Relaxed structures: amorphous Sr41Al32Si15La12 oxide

A learned potential made each cell by melting and quenching, and set its density. DFT then relaxed only the atoms.

A cell of the glass (Al10La4O45Si5Sr14), relaxed in r2SCAN:
78
Lattice="10.6429 0 0 0 10.6429 0 0 0 10.6429" pbc="T T T"
Al 7.811 1.289 0.093
O 8.543 7.311 0.118
Al 6.563 9.157 0.334
O 5.087 10.243 0.27
Si 9.343 5.969 0.481
La 2.492 4.939 0.644
O 0.3 6.415 0.707
O 4.775 5.422 0.923
O 4.28 2.203 1.237
Si 1.475 10.161 1.414
O 10.6 0.044 1.699
O 8.882 4.97 1.698
O 7.834 1.651 1.782
Sr 10.159 2.547 1.786
Sr 6.46 3.854 1.784
O 1.664 8.692 2.092
O 6.762 8.927 2.062
O 2.565 0.48 2.169
O 1.942 3.102 2.238
Al 0.863 7.141 2.258
Si 3.111 2.002 2.392
Sr 4.835 7.341 2.489
Sr 5.426 0.158 2.792
O 2.191 6.101 2.763
Sr 8.868 9.788 3.249
O 10.163 7.347 3.348
O 6.358 5.851 3.626
O 3.793 2.096 3.842
La 8.896 5.626 4.112
O 4.298 9.14 4.252
O 6.957 3.374 4.377
O 7.058 0.553 4.496
Sr 2.228 4.201 4.47
O 10.386 3.949 4.712
Sr 2.111 8.289 4.876
Al 6.198 4.876 5.075
Si 7.206 1.982 5.247
O 10.538 9.43 5.434
O 4.578 4.828 5.752
Sr 5.923 8.252 5.752
Sr 4.081 0.638 5.928
O 8.681 1.978 5.95
O 0.915 1.69 6.13
Al 10.197 2.838 6.085
O 7.394 5.655 6.125
O 2.267 6.137 6.054
O 6.123 2.013 6.459
Al 0.699 10.641 6.469
Si 3.667 5.739 6.822
O 7.983 8.705 6.843
Al 9.694 8.841 6.911
O 2.256 9.978 6.924
O 4.437 7.093 7.241
O 5.307 9.854 7.444
O 10.305 3.624 7.655
Sr 7.451 0.303 7.778
O 10.187 10.348 7.822
O 10.136 7.519 7.949
O 3.233 4.687 7.984
Sr 5.227 3.338 8.198
Sr 1.003 5.724 8.22
La 7.7 6.647 8.345
La 3.787 9.081 8.84
Sr 1.466 1.507 8.915
O 3.778 1.443 9.041
O 6.07 5.313 9.121
Al 9.907 3.516 9.347
O 9.242 5.103 9.712
O 3.238 6.803 9.879
O 6.357 1.98 10.002
O 9.2 2.063 9.968
Al 4.961 6.308 10.027
O 5.85 7.856 10.009
Sr 10.065 9.124 10.018
O 0.835 3.585 10.165
O 7.823 10.2 10.242
Al 4.798 1.253 10.42
O 1.704 10.12 10.446

A cell of the glass (Al12La4O48Si5Sr14), relaxed in r2SCAN:
83
Lattice="10.8039 0 0 0 10.8039 0 0 0 10.8039" pbc="T T T"
O 6.037 4.125 0.125
O 1.201 5.546 0.166
O 3.818 6.03 0.621
Sr 5.518 8.976 0.623
O 2.938 3.513 0.688
O 8.889 6.743 0.817
O 0.494 1.961 0.934
Si 2.53 5.039 0.965
Sr 4.939 2.108 1.06
O 8.883 0.944 1.243
Al 9.665 2.58 1.178
La 0.268 10.446 1.635
Sr 7.597 4.98 1.811
O 1.693 8.528 2.021
Sr 0.034 6.662 2.205
O 9.617 3.764 2.495
O 2.202 5.251 2.574
O 6.636 9.694 2.921
O 4.292 8.742 2.989
O 6.65 2.222 3.096
Sr 1.479 2.912 3.07
O 9.642 9.317 3.238
O 4.009 2.496 3.539
Al 2.573 8.923 3.478
La 8.151 0.479 3.742
O 10.48 1.12 3.734
O 5.785 4.509 3.937
La 4.045 6.066 3.88
Si 5.508 2.896 4.047
Si 5.597 9.057 3.963
O 2.026 10.538 3.959
O 10.225 7.094 4.511
O 6 7.536 4.518
Si 9.743 8.607 4.696
O 2.657 7.779 4.814
Al 0.605 0.252 4.934
Sr 9.183 3.676 4.868
O 0.712 3.992 5.252
O 5.292 9.949 5.28
Sr 3.597 0.949 5.545
O 8.323 8.651 5.51
O 5.646 2.418 5.619
O 10.74 9.552 5.639
O 7.848 5.578 5.676
Al 7.306 7.232 5.736
Sr 1.112 6.296 5.869
O 8.578 1.336 6.059
O 1.242 1.342 6.155
O 3.817 5.491 6.161
Al 0.929 3.004 6.675
La 6.142 4.512 6.857
Sr 4.127 8.127 7.047
Sr 6.44 0.515 7.313
O 6.452 7.256 7.307
Al 8.927 1.973 7.681
O 10.271 3.096 7.689
O 2.174 3.646 7.744
O 4.098 0.083 7.784
Al 3.073 5.158 7.78
O 7.35 2.721 8.053
O 2.091 6.606 8.065
Sr 10.393 9.641 8.207
O 4.517 5.03 8.742
Al 7.229 6.804 8.847
O 8.987 0.66 8.902
O 7.496 5.061 8.863
O 8.826 7.562 8.964
O 1.774 10.316 9.052
Si 3.406 10.413 9.188
Sr 9.953 5.215 9.479
O 3.998 8.915 9.477
Sr 1.845 2.174 9.785
Al 7.249 3.317 9.794
O 6.134 6.959 10.228
O 6.747 1.57 10.3
Al 5.128 5.511 10.305
Sr 1.988 7.826 10.273
Al 8.096 0.481 10.491
O 3.703 0.586 10.459
Al 8.914 8.201 10.649
O 8.818 3.444 10.682
O 10.515 8.934 10.695
O 7.748 9.558 10.662

A cell of the glass (Al10La4O45Si5Sr14), relaxed in r2SCAN:
78
Lattice="10.6429 0 0 0 10.6429 0 0 0 10.6429" pbc="T T T"
Al 5.317 1.963 0.045
Sr 10.537 10.343 0.002
Sr 8.13 7.774 0.257
O 4.183 3.26 0.478
O 2.36 9.754 0.595
Sr 8.198 3.176 0.83
La 1.843 3.27 0.876
O 10.088 1.823 1.192
O 10.426 4.988 1.245
O 6.325 6.373 1.297
Si 5.289 7.633 1.277
O 6.058 1.399 1.592
O 6.088 9.019 1.733
O 1.611 7.079 2.24
Al 0.054 6.318 2.405
O 9.25 7.331 2.415
O 4.07 7.522 2.362
Si 10.551 1.253 2.638
O 10.521 10.283 2.571
Al 5.904 10.596 2.578
O 2.659 4.53 2.726
O 1.403 1.821 2.861
Sr 4.983 3.47 2.898
Sr 2.158 9.437 3.056
O 7.636 3.408 3.246
Al 3.199 6.152 3.25
O 4.36 10.615 3.555
O 9.63 1.759 3.938
Sr 8.049 5.702 3.882
O 4.853 5.63 4.04
O 6.985 10.283 3.98
O 0.025 5.646 4.055
Sr 9.121 9.064 4.116
Si 8.403 2.748 4.512
Sr 5.468 8.052 4.492
Sr 1.139 3.505 4.594
O 4.021 2.345 4.871
O 2.557 6.722 4.858
Si 3.99 0.738 5.026
Al 0.827 6.633 5.247
O 2.559 0.132 5.525
O 7.364 1.989 5.507
O 9.08 3.855 5.469
O 0.198 8.221 5.51
Al 6.857 0.332 5.606
O 7.685 7.227 5.671
O 5.169 0.191 6.061
Sr 4.246 4.575 6.137
O 5.161 7.735 6.823
O 7.853 10.195 6.814
O 0.735 6.021 6.945
O 1.899 3.396 6.976
Al 6.63 6.796 7.046
Sr 2.822 7.986 7.028
O 6.319 5.062 7.278
La 1.33 1.069 7.49
La 9.596 7.733 7.59
La 8.052 3.458 7.771
Al 1.714 4.869 7.941
O 9.589 1.68 8.035
O 10.511 9.853 8.026
Al 8.926 0.06 8.127
O 3.227 5.731 8.227
O 7.412 7.371 8.509
Sr 5.843 9.448 8.607
O 2.877 9.75 8.632
O 1.086 4.609 9.567
O 8.802 4.723 9.564
Sr 5.331 5.257 9.632
O 8.29 10.018 9.615
O 6.516 2.759 9.658
O 1.904 1.242 9.817
O 10.414 7.158 9.867
Si 2.965 10.623 10.003
O 4.501 0.514 10.097
Al 10.279 5.408 10.163
O 4.743 7.716 10.391
Sr 2.304 7.386 10.57

A cell of the glass (Al10La4O44Si5Sr13), relaxed in r2SCAN:
76
Lattice="10.5309 0 0 0 10.5309 0 0 0 10.5309" pbc="T T T"
Si 2.646 9.034 0.154
Sr 1.526 2.013 0.392
O 9.26 6.577 0.587
Sr 7.915 1.66 0.792
Al 8.637 8.198 0.896
O 4.185 9.091 0.865
Sr 1.031 5.75 0.991
O 1.636 9.993 0.987
O 6.878 8.087 1.125
O 6.07 0.352 1.516
Al 5.737 9.238 1.838
O 0.511 3.566 2.028
Sr 7.536 5.422 2.023
Sr 4.459 3.758 2.142
O 9.353 8.762 2.416
O 2.568 2.105 2.7
O 7.698 3.015 2.838
O 1.192 7.217 3.035
Si 1.554 3.27 3.219
O 5.424 5.804 3.154
Sr 1.15 9.963 3.365
O 2.435 4.666 3.479
Al 10.029 7.489 3.456
O 5.506 8.846 3.519
O 9.123 6.039 3.7
O 5.343 2.694 4.106
Al 5.154 7.23 4.134
Si 6.958 2.534 4.184
Al 2.101 6.266 4.226
O 0.809 2.833 4.619
Sr 4.659 0.495 4.771
O 7.282 1.036 4.803
O 3.513 7.117 4.78
O 10.188 8.424 4.971
Sr 7.73 9.103 5.028
La 9.501 4.533 5.388
O 2.197 0.374 5.473
O 7.352 3.515 5.459
Sr 5.07 4.699 5.593
O 1.056 5.99 5.619
O 6.228 6.953 5.567
Al 1.607 1.957 5.971
Al 0.075 7.339 6.318
O 5.518 9.419 6.439
O 2.989 2.999 6.453
O 9.216 6.374 6.787
Sr 3.057 8.981 6.898
Al 5.775 7.809 7.048
La 7.429 1.638 7.206
O 0.422 2.002 7.254
O 5.051 1.536 7.364
O 8.603 9.932 7.359
O 0.986 7.993 7.614
Si 3.926 2.65 7.738
O 4.39 7.1 7.826
O 8.693 3.535 7.879
O 4.789 4.033 8.013
Sr 2.347 5.816 8.344
O 7.01 7.981 8.383
Al 10.229 2.96 8.568
Sr 0.309 10.182 8.591
Si 7.833 9.369 8.685
La 8.664 5.771 8.942
O 3.144 2.204 9.072
O 6.968 0.132 9.165
O 0.393 4.46 9.225
O 2.872 9.816 9.25
Al 5.276 4.168 9.736
O 9.952 1.727 9.798
O 8.919 9.062 9.88
La 4.842 0.626 9.952
O 6.663 5.23 9.995
Sr 5.021 7.063 10.196
O 2.337 7.481 10.421
O 5.754 2.686 10.519
O 3.875 4.901 10.517

A cell of the glass (Al12La4O48Si5Sr14), relaxed in r2SCAN:
83
Lattice="10.8039 0 0 0 10.8039 0 0 0 10.8039" pbc="T T T"
Al 9.072 1.8 0.029
O 0.515 5.412 0.057
O 4.634 10.529 0.246
O 7.747 6.699 0.266
O 10.777 1.46 0.503
Sr 1.687 7.847 0.518
Sr 1.814 3.306 0.719
Si 3.209 0.28 0.864
O 7.669 1.291 1.003
O 3.736 4.783 0.998
La 5.833 2.804 1.241
La 9.485 5.013 1.331
Sr 7.265 9.781 1.273
Al 6.823 6.359 1.724
O 3.49 1.61 1.792
O 2.527 9.935 1.81
O 5.146 6.768 1.957
O 7.084 4.668 2.065
Si 3.985 5.627 2.355
O 9.339 9.765 2.602
Sr 0.417 0.299 2.698
O 2.687 6.637 2.663
O 10.74 7.214 2.74
O 7.853 7.262 2.839
O 0.727 4.572 2.984
O 10.06 2.371 3.334
Al 9.384 8.173 3.257
Al 1.171 6.249 3.532
Sr 4.196 8.613 3.483
O 4.303 4.682 3.604
O 6.449 9.501 3.586
Si 0.041 3.542 4.129
Sr 8.09 0.625 4.179
O 6.153 2.125 4.23
Al 7.082 8.065 4.369
Sr 3.273 1.3 4.599
Sr 6.987 4.528 4.583
O 5.847 6.986 4.919
O 8.782 8.214 4.942
O 9.754 4.454 4.957
O 1.241 2.991 5.084
O 1.377 6.476 5.246
O 1.361 10.63 5.29
O 4.083 9.732 5.632
Sr 3.101 4.637 5.764
Al 6.028 2.046 5.995
O 9.693 0.383 6.164
O 4.366 2.512 6.398
La 9.765 6.442 6.403
O 6.244 0.339 6.486
O 7.566 5.882 6.547
Si 0.376 10.638 6.565
O 7.438 2.825 6.66
Si 5.236 9.884 6.741
Al 6.007 6.807 6.795
Sr 2.549 8.098 6.947
O 6.258 8.626 6.917
Sr 10.032 2.646 7.026
O 4.281 6.281 7.102
O 0.171 9.098 7.177
O 0.935 0.713 7.902
Sr 8.135 10.255 7.869
O 10.163 4.807 8.105
O 4.474 10.123 8.196
Sr 3.621 1.868 8.584
Sr 7.529 4.246 8.618
O 6.34 6.441 8.697
O 0.946 7.02 8.675
O 8.953 7.936 8.7
Al 10.65 8.399 8.782
O 2.208 4.279 8.937
Al 0.724 5.281 9.103
O 9.41 0.98 9.273
La 4.224 5.601 9.463
Al 7.436 7.506 9.532
Al 4.826 9.29 9.747
Al 0.411 0.476 9.76
O 6.587 9.027 9.84
O 5.349 3.391 9.861
O 3.744 7.93 9.935
O 0.307 9.509 10.028
O 2.273 0.771 10.389
O 8.8 3.523 10.651

A cell of the glass (Al10La4O45Si5Sr14), relaxed in r2SCAN:
78
Lattice="10.6429 0 0 0 10.6429 0 0 0 10.6429" pbc="T T T"
O 2.661 4.334 0.413
Sr 0.452 5.168 0.382
O 10.239 7.495 0.36
Al 0.811 8.718 0.707
La 8.419 9.47 0.701
O 0.093 10.309 0.823
O 5.274 1.91 0.869
Al 3.652 1.339 1.334
Sr 8.151 6.23 1.31
Sr 4.967 8.337 1.454
O 5.804 4.512 1.586
O 8.337 1.043 1.843
O 9.342 3.98 1.881
O 3.389 10.346 1.854
O 1.764 8.388 2.183
Al 5.315 2.945 2.531
O 6.521 9.91 2.486
O 3.57 2.426 2.686
O 0.619 5.326 2.866
O 6.516 6.896 2.904
O 8.998 8.357 2.886
Si 7.267 0.619 2.982
Al 5.468 5.543 3.007
Si 2.572 9.563 3.004
O 3.905 6.329 3.091
Sr 10.357 0.844 3.151
Si 10.027 4.339 3.311
O 6.337 1.845 3.459
Sr 2.57 4.263 3.734
Sr 0.256 7.433 3.94
O 5.261 4.146 4.032
O 3.763 8.945 3.955
O 1.608 10.31 4.045
O 10.585 3.096 4.203
O 9.038 5.309 4.207
O 8.109 0.24 4.353
La 7.377 8.416 4.443
Al 3.836 7.305 4.577
O 2.299 6.841 5.297
O 5.224 7.207 5.627
Sr 7.12 1.882 5.873
Al 9.007 5.615 5.934
Sr 3.331 10.55 5.959
O 8.539 7.257 6.242
Sr 5.359 4.912 6.281
O 2.675 4.324 6.403
O 0.057 5.536 6.557
Al 1.797 5.867 6.644
O 4.73 2.062 6.697
O 8.048 4.365 6.774
Sr 10.62 3.024 6.981
O 1.962 1.57 7.118
Al 3.199 2.795 7.159
O 6.863 10.435 7.403
O 9.039 1.355 7.636
O 3.522 9.06 7.901
O 1.974 6.772 8.155
Sr 5.982 8.098 8.2
Si 8.217 0.109 8.282
O 6.146 5.741 8.382
Al 7.543 4.684 8.489
Sr 9.923 7.275 8.493
O 9.235 9.548 8.663
O 3.605 3.342 8.79
Si 2.832 7.988 8.909
Sr 0.845 0.389 9.167
La 5.39 1.455 9.195
O 6.699 3.272 9.152
O 0.602 2.967 9.539
O 8.853 5.149 9.538
O 7.577 0.567 9.741
O 1.718 8.761 9.819
O 3.981 7.32 9.851
Al 2.292 3.016 9.98
La 4.716 5.035 10.192
O 2.796 1.401 10.448
Sr 8.655 2.633 10.62
O 6.864 7.948 10.599
